Relaxed surfaces of YSr2Se3 (I4/mmm)

Miller indices refer to the conventional cell with roughly a = 4.3 Å, c = 18.1 Å. A slab's termination, or an adsorbate's site, needn't be the most stable one. Unless it was free, the lattice is the bulk crystal's, which may come from another functional.

A (001) slab (6 Se, 4 Sr and 2 Y atoms), relaxed in r2SCAN+rVV10:
12
Lattice="4.2759 0 0 0 4.2759 0 0 0 30.502" pbc="T T F"
Sr 0 0 7.771
Se 2.138 2.138 7.755
Se 0 0 10.727
Y 2.138 2.138 10.715
Se 2.138 2.138 13.624
Sr 0 0 13.744
Sr 2.138 2.138 16.758
Se 0 0 16.878
Y 0 0 19.787
Se 2.138 2.138 19.775
Se 0 0 22.747
Sr 2.138 2.138 22.731

A (001) slab with Se2Sr2 beyond the crystal's formula (5 Se, 4 Sr and 1 Y atoms), relaxed in r2SCAN+rVV10:
10
Lattice="4.2759 0 0 0 4.2759 0 0 0 27.7063" pbc="T T F"
Se 0 0 7.691
Sr 2.138 2.138 7.818
Sr 0 0 10.829
Se 2.138 2.138 10.936
Se 0 0 13.853
Y 2.138 2.138 13.853
Se 2.138 2.138 16.77
Sr 0 0 16.878
Sr 2.138 2.138 19.888
Se 0 0 20.015
